Relaxed structures from a DFT study of these cases:
- methoxo(methyl)bis(methylcyclopentadienyl)hafnium adsorbed on a full inhibitor layer of acetic acid (bound by AcOH + OH* → C2H3O2* + H2O; 6.7 per nm²) on amorphous HfO2 with 6.7 OH per nm²
- the reaction [C2H3O2]* + Hf(MeCp)2Me(OMe) → Me* + [C2H3O2]Hf(MeCp)2(OMe)* (Hf(MeCp)2Me(OMe) = methoxo(methyl)bis(methylcyclopentadienyl)hafnium) at a full inhibitor layer of acetic acid (bound by AcOH + OH* → C2H3O2* + H2O; 6.7 per nm²) on amorphous HfO2 with 6.7 OH per nm²
- methoxo(methyl)bis(methylcyclopentadienyl)hafnium adsorbed on a full inhibitor layer of acetic acid (bound by AcOH + OH* → C2H3O2* + H2O; 6.7 per nm²), less one molecule per cell, on amorphous HfO2 with 6.7 OH per nm²
- the reaction O-H* + Hf(MeCp)2Me(OMe) → O-Hf(MeCp)2Me* + MeOH (Hf(MeCp)2Me(OMe) = methoxo(methyl)bis(methylcyclopentadienyl)hafnium) at a full inhibitor layer of acetic acid (bound by AcOH + OH* → C2H3O2* + H2O; 6.7 per nm²), less one molecule per cell, on amorphous HfO2 with 6.7 OH per nm²
- the reaction [C2H3O2]* + Hf(MeCp)2Me(OMe) → Me* + [C2H3O2]Hf(MeCp)2(OMe)* (Hf(MeCp)2Me(OMe) = methoxo(methyl)bis(methylcyclopentadienyl)hafnium) at a full inhibitor layer of acetic acid (bound by AcOH + OH* → C2H3O2* + H2O; 6.7 per nm²), less one molecule per cell, on amorphous HfO2 with 6.7 OH per nm²
- the reaction O-H* + Hf(MeCp)2Me(OMe) → O-Hf(MeCp)2(OMe)* + CH4 (Hf(MeCp)2Me(OMe) = methoxo(methyl)bis(methylcyclopentadienyl)hafnium) at a full inhibitor layer of acetic acid (bound by AcOH + OH* → C2H3O2* + H2O; 6.7 per nm²), less one molecule per cell, on amorphous HfO2 with 6.7 OH per nm²

They can include metastable forms and reference structures, such as a clean host or a free molecule. Learned potentials proposed many of the starting structures, and made any amorphous part.

A slab (C30H50Hf29O72), relaxed in r2SCAN+rVV10 with the first 49 atoms held:
181
Lattice="11.0452 0 0 -0.3012 10.8186 0 0 0 35" pbc="T T F"
H 3.936 6.808 6
O 4.147 7.473 6.655
H 0.503 1.544 7.021
H 2.618 3.776 7.005
O 1.034 0.885 7.479
O 1.971 3.436 7.627
H 6.892 8.544 7.691
O 1.544 9.102 7.869
O 9.528 8.735 8.066
Hf 3.057 7.979 8.209
H 4.377 10.627 8.22
O 2.018 6.307 8.3
O 4.565 9.685 8.311
O 6.901 8.257 8.61
Hf -0.088 9.996 8.559
O 10.165 4.413 8.75
Hf 2.333 1.742 8.914
O 4.261 1.958 8.916
Hf 1.026 4.792 8.981
H 6.879 6.044 8.958
O 9.872 0.572 9.287
O 6.962 5.309 9.578
O 7.571 2.533 9.751
Hf 8.725 8.243 9.782
O 1.72 0.124 9.932
Hf 5.617 9.168 10.042
O 1.548 3.061 10.13
Hf 8.717 4.309 10.109
O 3.958 7.954 10.117
Hf 5.618 2.347 10.356
O 9.403 6.454 10.389
O 10.53 9.066 10.431
O 5.564 0.263 10.567
Hf 8.797 1.012 10.78
O 7.66 9.826 10.836
O 0.983 5.385 10.872
O 5.046 4.194 10.951
O 6.887 7.56 10.973
O 9.74 2.813 11.216
Hf 6.206 5.764 11.69
O 1.466 8.172 11.661
Hf 0.733 10.249 11.7
Hf -0.152 6.857 11.828
Hf 0.517 3.438 11.92
O 7.726 4.499 11.956
O 4.279 2.079 12.061
O 6.846 1.814 12.203
Hf 3.387 7.977 12.179
O 5.192 9.052 12.168
O 9.964 0.174 12.227
O 0.995 1.48 12.304
O 4.185 6.107 12.341
O 10.28 5.029 12.539
O 2.817 10.162 12.594
Hf 5.176 0.297 12.689
Hf 4.019 4.007 12.691
Hf 7.408 8.697 12.748
O 9.403 8.09 12.782
O 2.121 3.867 13.255
O 6.77 6.84 13.434
O 6.688 10.457 13.494
Hf 7.373 3.122 13.638
O 0.414 9.877 13.682
O 5.623 4.107 13.751
Hf 10.746 1.075 13.934
O 0.422 6.844 13.923
O 10.953 3.13 14.168
O 3 8.019 14.236
O 8.787 1.728 14.258
Hf 10.193 5.109 14.502
O 4.314 0.291 14.655
Hf 2.189 10.08 14.667
O 8.208 4.68 14.766
O 7.954 8.749 14.844
Hf 10.162 8.599 14.865
O 1.571 1.174 14.991
Hf 7.941 0.1 15.202
O 6.486 1.765 15.171
Hf 1.804 3.307 15.24
Hf 7.419 6.687 15.34
O 9.645 10.562 15.282
O 9.421 6.751 15.411
O 3.166 5.061 15.482
Hf 1.887 6.775 15.458
O 0.706 5.028 15.737
O 1.073 8.705 15.792
O 5.64 7.82 15.931
O 3.622 2.72 16.13
O 5.832 10.008 16.209
Hf 4.97 1.269 16.292
O 6.253 5.309 16.556
C 5.598 8.828 16.664
H 0.76 0.383 16.992
H 8.587 3.217 17.085
C 6.737 4.242 17.068
O 9.642 8.688 17.096
O 2.969 10.716 17.141
O 0.801 2.835 17.174
O 8.161 0.683 17.289
O 5.909 3.317 17.273
Hf 4.021 4.497 17.326
H 8.74 4.978 17.382
O 3.071 6.775 17.402
O 7.855 7.358 17.394
C 8.133 4.093 17.555
O 0.918 6.992 17.746
C 8.83 8.062 17.809
H 0.369 9.704 17.884
C 0.721 10.741 17.939
O 6.109 0.896 18.144
C 1.027 3.648 18.105
O 2.007 4.448 18.093
C 5.302 8.692 18.126
C 2.184 10.739 18.144
C 7.366 0.886 18.25
C 2.059 6.924 18.212
H 5.143 7.65 18.382
H 4.441 9.303 18.393
H 8.047 3.909 18.628
H 6.161 9.09 18.673
H 0.523 0.435 18.757
H 2.921 2.245 18.777
C 3.801 2.866 18.937
O 4.966 5.446 18.982
H 10.236 3.169 19.09
H 4.66 2.234 19.151
C 0.133 3.663 19.305
C 9.011 8.131 19.303
O 2.656 10.724 19.337
H 9.028 1.333 19.496
C 7.964 1.14 19.603
H -0.04 4.69 19.63
H 9.876 7.513 19.555
H 9.235 9.152 19.61
C 2.339 7.019 19.677
H 3.608 3.45 19.838
H 8.136 7.753 19.828
H 3.071 6.261 19.948
H 2.783 7.996 19.886
H 5.48 0.109 20.026
C 5.695 5.169 20.021
H 7.456 1.982 20.076
H 0.646 3.127 20.11
H 0.564 8.989 20.106
H 7.824 0.263 20.24
O 6.332 4.136 20.198
H 1.42 6.903 20.247
H 10.671 0.488 20.641
H 5.861 7.234 20.601
C 5.193 0.074 21.064
C 5.704 6.263 21.072
C 0.572 9.501 21.053
C -0.073 10.733 21.328
Hf 2.748 0.325 21.409
H 2.126 4.208 21.427
H 4.424 8.74 21.404
H 5.287 2.215 21.617
H 4.729 6.295 21.566
O 2.261 2.183 21.674
H 6.473 6.074 21.817
C 4.452 9.753 21.775
C 5.059 1.196 21.903
C 2.585 3.47 22.095
H 3.667 3.646 22.089
C 1.259 9.104 22.212
H 1.859 8.214 22.327
C 0.48 0.269 22.67
H 10.929 2.32 22.7
H 2.205 3.645 23.11
C 4.06 10.182 23.068
C 4.54 0.764 23.154
C 1.039 10.104 23.205
C 10.982 1.464 23.373
H 9.971 1.261 23.736
H 3.698 9.546 23.861
H 4.443 2.664 24.142
H 0.551 1.739 24.231
H 1.409 10.09 24.22
C 4.289 1.609 24.363
H 3.271 1.491 24.745
H 4.972 1.335 25.17

A slab (C28H48Hf29O71), relaxed in r2SCAN+rVV10 with the first 49 atoms held:
176
Lattice="11.0452 0 0 -0.3012 10.8186 0 0 0 35" pbc="T T F"
H 3.936 6.808 6
O 4.147 7.473 6.655
H 0.503 1.544 7.021
H 2.618 3.776 7.005
O 1.034 0.885 7.479
O 1.971 3.436 7.627
H 6.892 8.544 7.691
O 1.544 9.102 7.869
O 9.528 8.735 8.066
Hf 3.057 7.979 8.209
H 4.377 10.627 8.22
O 2.018 6.307 8.3
O 4.565 9.685 8.311
O 6.901 8.257 8.61
Hf -0.088 9.996 8.559
O 10.165 4.413 8.75
Hf 2.333 1.742 8.914
O 4.261 1.958 8.916
Hf 1.026 4.792 8.981
H 6.879 6.044 8.958
O 9.872 0.572 9.287
O 6.962 5.309 9.578
O 7.571 2.533 9.751
Hf 8.725 8.243 9.782
O 1.72 0.124 9.932
Hf 5.617 9.168 10.042
O 1.548 3.061 10.13
Hf 8.717 4.309 10.109
O 3.958 7.954 10.117
Hf 5.618 2.347 10.356
O 9.403 6.454 10.389
O 10.53 9.066 10.431
O 5.564 0.263 10.567
Hf 8.797 1.012 10.78
O 7.66 9.826 10.836
O 0.983 5.385 10.872
O 5.046 4.194 10.951
O 6.887 7.56 10.973
O 9.74 2.813 11.216
Hf 6.206 5.764 11.69
O 1.466 8.172 11.661
Hf 0.733 10.249 11.7
Hf -0.152 6.857 11.828
Hf 0.517 3.438 11.92
O 7.726 4.499 11.956
O 4.279 2.079 12.061
O 6.846 1.814 12.203
Hf 3.387 7.977 12.179
O 5.192 9.052 12.168
O 9.978 0.181 12.217
O 1.003 1.497 12.326
O 4.171 6.111 12.335
O 2.801 10.157 12.55
O 10.297 5.014 12.573
Hf 5.2 0.303 12.662
Hf 4.01 3.999 12.672
O 9.396 8.094 12.783
Hf 7.392 8.684 12.778
O 2.135 3.887 13.327
O 6.758 6.827 13.464
O 6.682 10.458 13.509
Hf 7.343 3.113 13.694
O 5.6 4.133 13.736
O 0.403 9.899 13.686
Hf 10.732 1.056 13.939
O 0.423 6.818 13.902
O 8.781 1.711 14.221
O -0.079 3.101 14.227
O 3.005 8.091 14.234
O 4.306 0.368 14.533
Hf 10.215 5.076 14.544
Hf 2.208 10.054 14.631
O 8.242 4.63 14.798
Hf 10.116 8.605 14.862
O 7.929 8.751 14.866
O 1.578 1.185 15.037
Hf 7.936 0.123 15.217
O 6.477 1.814 15.232
Hf 1.787 3.218 15.271
O 9.634 10.563 15.299
Hf 7.397 6.606 15.384
O 9.41 6.732 15.378
Hf 1.838 6.841 15.387
O 3.32 5.439 15.492
O 0.781 4.992 15.767
O 0.987 8.677 15.76
O 5.645 7.887 16.027
O 3.795 2.88 16.075
Hf 4.903 1.195 16.263
O 5.828 10.088 16.253
O 6.211 5.213 16.498
C 5.665 8.898 16.741
O 3.04 10.354 16.677
Hf 4.295 4.696 17.007
O 9.685 8.615 17.122
H 6.837 4.771 17.159
O 8.222 0.716 17.267
O 1.099 2.751 17.277
O 7.889 7.288 17.392
O 1.804 6.975 17.561
H 0.751 0.104 17.679
C 2.841 0.094 17.749
C 8.894 7.946 17.82
O 6.219 1.366 18.012
H 1.112 9.373 18.122
O 3.51 1.021 18.241
C 7.456 1.161 18.165
O 2.553 4.135 18.231
O 3.856 6.405 18.187
C 5.527 8.832 18.231
C 1.543 3.381 18.274
C 1.237 10.445 18.276
O 7.498 4.293 18.548
C 2.657 6.746 18.45
H 4.538 9.2 18.518
H 5.661 7.818 18.584
H 6.261 9.504 18.678
O 5.3 4.003 18.75
C 6.467 4.245 19.239
C 9.122 7.883 19.308
H 1.126 10.738 19.318
H 8.826 2.215 19.371
C 8.09 1.421 19.501
H -0.067 3.933 19.513
C 0.797 3.263 19.569
H 9.397 6.856 19.563
H 9.914 8.565 19.611
H 0.414 2.25 19.691
H 8.622 0.522 19.822
H 8.197 8.099 19.846
C 2.257 6.9 19.88
H 1.179 6.789 19.979
H 5.217 1.051 20.237
H 7.358 1.727 20.242
H 2.53 7.896 20.246
H 1.423 3.552 20.41
H 2.785 6.167 20.487
C 6.517 4.533 20.715
H 4.77 7.908 20.703
H 2.666 1.354 20.846
H 6.254 5.587 20.854
H 6.617 9.837 20.989
H 7.52 4.38 21.11
C 4.843 1.268 21.228
H 5.785 3.932 21.253
H 0.534 8.946 21.309
C 3.479 1.459 21.549
C 5.179 8.261 21.638
H 0.78 10.669 21.647
C 6.154 9.276 21.787
O 2.388 9.424 22.048
C 1.014 9.653 21.995
C 5.594 1.513 22.407
H 6.668 1.465 22.5
H 4.136 5.757 22.787
H 2.842 6.959 22.844
Hf 4.034 10.213 22.753
C 3.369 1.79 22.916
C 4.822 7.783 22.924
H 0.56 9.526 22.986
C 3.833 6.709 23.233
C 6.411 9.43 23.169
H 1.274 1.532 23.35
C 4.688 1.809 23.447
H 1.85 3.193 23.451
H 7.11 10.121 23.615
C 2.121 2.152 23.651
C 5.584 8.519 23.864
H 3.746 6.561 24.31
H 4.942 2.023 24.475
H 2.25 2.047 24.728
H 5.537 8.395 24.935
C 3.289 10.106 24.873
H 2.347 10.659 24.956
H 3.07 9.065 25.131
H 3.96 10.496 25.644

A slab (C28H48Hf29O71), relaxed in r2SCAN+rVV10 with the first 49 atoms held:
176
Lattice="11.0452 0 0 -0.3012 10.8186 0 0 0 35" pbc="T T F"
H 3.936 6.808 6
O 4.147 7.473 6.655
H 0.503 1.544 7.021
H 2.618 3.776 7.005
O 1.034 0.885 7.479
O 1.971 3.436 7.627
H 6.892 8.544 7.691
O 1.544 9.102 7.869
O 9.528 8.735 8.066
Hf 3.057 7.979 8.209
H 4.377 10.627 8.22
O 2.018 6.307 8.3
O 4.565 9.685 8.311
O 6.901 8.257 8.61
Hf -0.088 9.996 8.559
O 10.165 4.413 8.75
Hf 2.333 1.742 8.914
O 4.261 1.958 8.916
Hf 1.026 4.792 8.981
H 6.879 6.044 8.958
O 9.872 0.572 9.287
O 6.962 5.309 9.578
O 7.571 2.533 9.751
Hf 8.725 8.243 9.782
O 1.72 0.124 9.932
Hf 5.617 9.168 10.042
O 1.548 3.061 10.13
Hf 8.717 4.309 10.109
O 3.958 7.954 10.117
Hf 5.618 2.347 10.356
O 9.403 6.454 10.389
O 10.53 9.066 10.431
O 5.564 0.263 10.567
Hf 8.797 1.012 10.78
O 7.66 9.826 10.836
O 0.983 5.385 10.872
O 5.046 4.194 10.951
O 6.887 7.56 10.973
O 9.74 2.813 11.216
Hf 6.206 5.764 11.69
O 1.466 8.172 11.661
Hf 0.733 10.249 11.7
Hf -0.152 6.857 11.828
Hf 0.517 3.438 11.92
O 7.726 4.499 11.956
O 4.279 2.079 12.061
O 6.846 1.814 12.203
Hf 3.387 7.977 12.179
O 5.192 9.052 12.168
O 9.977 0.18 12.214
O 1.003 1.499 12.33
O 4.171 6.112 12.336
O 2.8 10.158 12.544
O 10.299 5.014 12.574
Hf 5.202 0.304 12.663
Hf 4.01 3.999 12.671
O 9.393 8.094 12.783
Hf 7.389 8.682 12.781
O 2.139 3.89 13.341
O 6.759 6.824 13.467
O 6.679 10.456 13.511
Hf 7.342 3.115 13.695
O 5.601 4.138 13.731
O 0.4 9.899 13.684
Hf 10.719 1.052 13.934
O 0.422 6.823 13.902
O 8.774 1.707 14.223
O -0.086 3.098 14.226
O 3.002 8.1 14.231
O 4.295 0.377 14.528
Hf 10.224 5.081 14.544
Hf 2.209 10.044 14.624
O 8.248 4.628 14.799
Hf 10.113 8.601 14.859
O 7.927 8.748 14.869
O 1.559 1.174 15.045
Hf 7.929 0.121 15.224
O 6.467 1.816 15.224
Hf 1.773 3.18 15.268
O 9.629 10.561 15.299
Hf 7.395 6.6 15.39
O 9.41 6.729 15.382
Hf 1.842 6.847 15.399
O 3.377 5.529 15.53
O 0.807 5.002 15.755
O 0.984 8.678 15.758
O 5.657 7.88 16.045
O 3.787 2.906 16.063
O 5.809 10.085 16.241
Hf 4.893 1.209 16.259
O 6.207 5.2 16.497
C 5.666 8.9 16.747
O 3.022 10.374 16.673
Hf 4.286 4.71 17.026
H 6.836 4.737 17.137
O 9.685 8.617 17.115
O 8.185 0.695 17.273
O 1.085 2.802 17.264
H 0.701 0.102 17.413
O 7.898 7.281 17.405
O 1.863 7.032 17.58
C 2.773 0.151 17.701
C 8.893 7.96 17.822
O 6.187 1.37 17.999
H 1.027 9.461 18.11
C 1.123 10.547 18.146
O 3.441 1.067 18.214
C 7.416 1.128 18.177
C 1.416 3.568 18.215
O 2.506 4.202 18.245
O 3.897 6.419 18.244
C 5.515 8.85 18.236
O 7.507 4.255 18.52
C 2.739 6.886 18.466
H 4.503 9.181 18.483
H 5.668 7.846 18.612
H 6.202 9.559 18.698
O 5.306 4.035 18.789
H 10.635 4.33 18.916
H 1.186 0.15 19.118
C 6.492 4.266 19.235
C 0.428 3.754 19.323
C 9.106 7.949 19.315
C 8.027 1.334 19.528
H 8.641 2.235 19.471
H 0.033 2.789 19.637
H 9.354 6.929 19.62
H 9.906 8.63 19.6
H 8.687 0.496 19.756
H 8.179 8.218 19.825
C 2.409 7.311 19.866
H 1.332 7.375 20.002
H 2.839 8.3 20.056
H 4.323 10.679 20.111
H 0.865 4.276 20.17
H 7.271 1.457 20.299
H 2.394 1.563 20.294
H 2.856 6.618 20.578
C 6.623 4.606 20.698
H 4.71 2.408 20.815
H 7.054 5.607 20.775
C 5.021 0.223 21.047
H 7.318 3.915 21.178
H 5.664 4.58 21.209
C 1.99 1.503 21.294
H 4.897 8.302 21.334
H 0.647 10.347 21.328
C 5.075 1.591 21.419
C 1.232 0.439 21.84
H 6.59 8.556 21.752
C 5.563 8.793 22.044
C 5.348 10.27 22.058
H 2.716 3.391 22.225
C 2.167 2.465 22.317
H 1.285 8.169 22.635
C 5.672 1.664 22.69
Hf 3.468 0.433 22.975
H 5.386 8.357 23.028
C 6.018 0.342 23.087
H 2.789 7.331 23.068
C 0.939 0.732 23.195
H 5.831 2.558 23.275
C 2.137 8.174 23.329
O 2.834 9.372 23.272
C 1.525 1.988 23.483
H 10.703 9.719 23.716
H 6.479 0.064 24.023
C -0.159 10.708 24.135
H 10.215 0.348 24.336
H 1.749 8 24.34
H 1.492 2.489 24.438
C 3.765 1.008 25.136
H 0.347 10.58 25.094
H 3.987 2.07 25.286
H 4.594 0.443 25.575
H 2.873 0.783 25.729

A slab (C28H48Hf29O71), relaxed in r2SCAN+rVV10 with the first 49 atoms held:
176
Lattice="11.0452 0 0 -0.3012 10.8186 0 0 0 35" pbc="T T F"
H 3.936 6.808 6
O 4.147 7.473 6.655
H 0.503 1.544 7.021
H 2.618 3.776 7.005
O 1.034 0.885 7.479
O 1.971 3.436 7.627
H 6.892 8.544 7.691
O 1.544 9.102 7.869
O 9.528 8.735 8.066
Hf 3.057 7.979 8.209
H 4.377 10.627 8.22
O 2.018 6.307 8.3
O 4.565 9.685 8.311
O 6.901 8.257 8.61
Hf -0.088 9.996 8.559
O 10.165 4.413 8.75
Hf 2.333 1.742 8.914
O 4.261 1.958 8.916
Hf 1.026 4.792 8.981
H 6.879 6.044 8.958
O 9.872 0.572 9.287
O 6.962 5.309 9.578
O 7.571 2.533 9.751
Hf 8.725 8.243 9.782
O 1.72 0.124 9.932
Hf 5.617 9.168 10.042
O 1.548 3.061 10.13
Hf 8.717 4.309 10.109
O 3.958 7.954 10.117
Hf 5.618 2.347 10.356
O 9.403 6.454 10.389
O 10.53 9.066 10.431
O 5.564 0.263 10.567
Hf 8.797 1.012 10.78
O 7.66 9.826 10.836
O 0.983 5.385 10.872
O 5.046 4.194 10.951
O 6.887 7.56 10.973
O 9.74 2.813 11.216
Hf 6.206 5.764 11.69
O 1.466 8.172 11.661
Hf 0.733 10.249 11.7
Hf -0.152 6.857 11.828
Hf 0.517 3.438 11.92
O 7.726 4.499 11.956
O 4.279 2.079 12.061
O 6.846 1.814 12.203
Hf 3.387 7.977 12.179
O 5.192 9.052 12.168
O 9.977 0.177 12.213
O 1 1.496 12.329
O 4.172 6.111 12.336
O 10.298 5.015 12.57
O 2.801 10.16 12.551
Hf 5.197 0.303 12.665
Hf 4.011 4 12.677
O 9.393 8.094 12.782
Hf 7.389 8.681 12.781
O 2.134 3.873 13.329
O 6.756 6.822 13.467
O 6.679 10.456 13.511
Hf 7.344 3.11 13.697
O 5.6 4.124 13.743
O 0.403 9.895 13.684
Hf 10.72 1.049 13.933
O 0.427 6.826 13.897
O 8.776 1.703 14.222
O 10.957 3.097 14.222
O 3.008 8.102 14.232
O 4.304 0.369 14.538
Hf 10.226 5.08 14.537
Hf 2.207 10.051 14.634
O 8.253 4.626 14.795
Hf 10.115 8.6 14.858
O 7.927 8.741 14.868
O 1.559 1.17 15.043
Hf 7.932 0.116 15.223
O 6.482 1.816 15.246
Hf 1.774 3.177 15.259
O 9.628 10.555 15.293
O 3.36 5.483 15.445
Hf 7.402 6.595 15.386
O 9.414 6.727 15.375
Hf 1.852 6.851 15.388
O 0.806 5.013 15.748
O 0.983 8.676 15.76
O 3.779 2.87 16.027
O 5.663 7.873 16.059
O 5.819 10.077 16.24
Hf 4.906 1.195 16.272
O 6.222 5.191 16.496
O 3.031 10.365 16.686
C 5.686 8.895 16.758
Hf 4.292 4.686 16.945
O 9.689 8.596 17.12
H 6.826 4.739 17.167
O 8.223 0.668 17.279
O 1.029 2.821 17.253
O 7.911 7.246 17.4
O 1.975 7.076 17.571
C 2.846 0.117 17.757
C 8.918 7.906 17.821
H 0.773 0.292 17.905
O 6.219 1.295 18.035
H 1.035 9.45 18.005
C 1.3 3.764 18.057
O 2.445 4.292 18.113
C 7.447 1.05 18.198
O 3.519 1.053 18.225
O 3.999 6.382 18.176
C 5.578 8.859 18.251
C 1.257 10.468 18.322
H -0.103 5.254 18.394
C 2.859 6.872 18.439
H 4.627 9.311 18.546
O 7.412 4.182 18.569
H 5.648 7.847 18.628
O 5.211 3.832 18.667
H 6.36 9.489 18.676
H 10.393 3.663 18.943
C 0.205 4.331 18.9
C 6.362 4.035 19.211
C 9.164 7.837 19.306
H 1.267 10.588 19.407
C 8.051 1.195 19.565
H 8.54 2.172 19.603
H 9.118 6.796 19.631
H 10.125 8.281 19.556
H 8.814 0.429 19.706
H 8.368 8.371 19.832
H 0.558 4.585 19.897
C 2.563 7.186 19.871
H 1.8 7.957 19.973
H 3.123 2.746 20.114
H 7.296 1.147 20.347
H 0.67 1.679 20.329
H 2.193 6.26 20.322
H 4.949 1.322 20.414
H 3.476 7.458 20.397
H 3.643 9.69 20.555
C 6.358 4.135 20.712
C 2.501 2.76 20.997
H 5.942 5.111 20.977
C 1.202 2.208 21.109
H 5.701 3.378 21.136
H 7.364 4.054 21.121
H 10.498 10.266 21.109
C 4.873 0.737 21.319
C 4.059 10.239 21.386
H -0.001 8.671 21.667
C -0.072 9.731 21.946
H 9.855 1.47 22.215
C 2.814 3.353 22.245
O 1.184 10.243 22.235
C 0.706 2.45 22.412
H 3.734 3.862 22.495
Hf 2.719 0.879 22.598
C 5.243 1.115 22.633
C 4.106 9.791 22.729
H 2.713 8.165 22.784
H 10.306 9.805 22.814
H 5.662 2.062 22.938
C 10.406 2.071 22.939
H 4.399 7.687 23.03
C 1.717 3.152 23.115
H 9.81 2.964 23.152
C 3.657 8.463 23.243
C 4.949 0.032 23.495
H 10.475 1.501 23.868
H 1.657 3.472 24.144
H 3.511 8.491 24.324
H 5.102 0.015 24.563
C 2.422 0.842 24.832
H 1.385 1.074 25.095
H 2.333 10.657 25.217
H 3.056 1.54 25.389

A slab (C14H28Hf28O70), relaxed in r2SCAN+rVV10 with the first 49 atoms held:
140
Lattice="11.0452 0 0 -0.3012 10.8186 0 0 0 30" pbc="T T F"
H 3.936 6.808 6
O 4.147 7.473 6.655
H 0.503 1.544 7.021
H 2.618 3.776 7.005
O 1.034 0.885 7.479
O 1.971 3.436 7.627
H 6.892 8.544 7.691
O 1.544 9.102 7.87
O 9.528 8.735 8.066
Hf 3.057 7.979 8.209
H 4.377 10.627 8.22
O 2.018 6.307 8.3
O 4.565 9.685 8.312
O 6.901 8.257 8.61
Hf -0.088 9.996 8.559
O 10.165 4.413 8.75
Hf 2.333 1.742 8.914
O 4.261 1.958 8.916
Hf 1.026 4.792 8.981
H 6.879 6.044 8.958
O 9.872 0.572 9.287
O 6.962 5.309 9.578
O 7.571 2.533 9.751
Hf 8.725 8.243 9.782
O 1.72 0.124 9.932
Hf 5.617 9.168 10.042
O 1.548 3.061 10.13
Hf 8.717 4.309 10.109
O 3.958 7.954 10.117
Hf 5.618 2.347 10.356
O 9.403 6.454 10.389
O 10.53 9.066 10.431
O 5.564 0.263 10.567
Hf 8.797 1.012 10.78
O 7.66 9.826 10.836
O 0.983 5.385 10.872
O 5.046 4.194 10.951
O 6.887 7.56 10.973
O 9.74 2.813 11.216
Hf 6.206 5.764 11.69
O 1.466 8.172 11.661
Hf 0.733 10.249 11.7
Hf -0.152 6.857 11.828
Hf 0.517 3.438 11.92
O 7.726 4.499 11.956
O 4.279 2.079 12.061
O 6.846 1.814 12.203
Hf 3.387 7.977 12.179
O 5.192 9.052 12.168
O 9.975 0.177 12.214
O 1 1.496 12.328
O 4.172 6.111 12.334
O 2.8 10.161 12.546
O 10.298 5.014 12.573
Hf 5.199 0.303 12.662
Hf 4.012 4 12.677
O 9.395 8.093 12.784
Hf 7.391 8.681 12.78
O 2.134 3.884 13.326
O 6.76 6.823 13.468
O 6.682 10.456 13.508
Hf 7.348 3.116 13.693
O 5.604 4.132 13.74
O 0.402 9.894 13.685
Hf 10.72 1.049 13.933
O 0.429 6.821 13.898
O 8.774 1.706 14.223
O 10.957 3.097 14.222
O 3.005 8.104 14.229
O 4.301 0.373 14.532
Hf 10.23 5.081 14.543
Hf 2.209 10.049 14.631
O 8.256 4.631 14.792
Hf 10.118 8.603 14.86
O 7.929 8.744 14.87
O 1.559 1.169 15.039
Hf 7.929 0.119 15.221
O 6.48 1.818 15.249
Hf 1.772 3.183 15.258
O 9.628 10.559 15.296
O 3.381 5.516 15.45
Hf 7.409 6.603 15.389
O 9.421 6.73 15.382
Hf 1.85 6.846 15.389
O 0.813 4.998 15.756
O 0.987 8.674 15.762
O 3.779 2.889 16.006
O 5.663 7.864 16.064
O 5.806 10.071 16.215
Hf 4.894 1.203 16.262
O 6.241 5.203 16.51
C 5.675 8.897 16.747
O 3.032 10.362 16.682
Hf 4.304 4.699 16.944
O 9.695 8.615 17.12
H 6.847 4.732 17.164
O 8.203 0.635 17.29
O 1.078 2.756 17.259
O 7.918 7.267 17.408
O 1.939 7.036 17.573
C 2.813 0.135 17.729
H 0.725 0.151 17.652
C 8.919 7.936 17.824
O 6.186 1.247 18.028
O 2.526 4.189 18.147
H 1.081 9.42 18.106
C 7.408 0.991 18.203
O 3.466 1.083 18.197
C 1.53 3.421 18.232
O 3.961 6.363 18.215
C 5.575 8.874 18.243
C 1.206 10.492 18.255
C 2.818 6.865 18.449
O 5.244 3.811 18.625
O 7.45 4.114 18.557
H 5.537 7.86 18.618
H 4.703 9.449 18.562
H 6.45 9.391 18.642
C 6.395 3.944 19.185
C 9.172 7.874 19.31
H 1.09 10.8 19.293
C 0.809 3.326 19.541
H 0.022 4.086 19.54
H 9.547 6.875 19.544
C 7.98 1.089 19.587
H 8.53 2.03 19.649
H 0.33 2.354 19.638
H 9.905 8.619 19.613
H 8.686 0.275 19.749
C 2.526 7.27 19.861
H 8.239 7.998 19.86
H 1.527 7.689 19.954
H 3.272 7.995 20.192
H 7.195 1.085 20.339
H 1.486 3.519 20.37
H 2.63 6.389 20.497
C 6.377 3.918 20.691
H 5.773 3.082 21.042
H 5.888 4.833 21.035
H 7.384 3.873 21.101
